Relaxed crystal structures

MnCoRh2 (Fm-3m), relaxed in r2SCAN:
{"group": "Fm-3m", "cell": {"a": 5.985}, "sites": [["Rh", "8c", 0.25, 0.25, 0.25], ["Mn", "4a", 0, 0, 0], ["Co", "4b", 0.5, 0.5, 0.5]]}

FeRh2Cd (Fm-3m), relaxed in r2SCAN:
{"group": "Fm-3m", "cell": {"a": 6.183}, "sites": [["Rh", "8c", 0.25, 0.25, 0.25], ["Fe", "4a", 0, 0, 0], ["Cd", "4b", 0.5, 0.5, 0.5]]}

FeRh2Zn (P4/mmm), relaxed in r2SCAN:
{"group": "P4/mmm", "cell": {"a": 4.189, "c": 3.018}, "sites": [["Fe", "1a", 0, 0, 0], ["Zn", "1c", 0.5, 0.5, 0], ["Rh", "2e", 0, 0.5, 0.5]]}
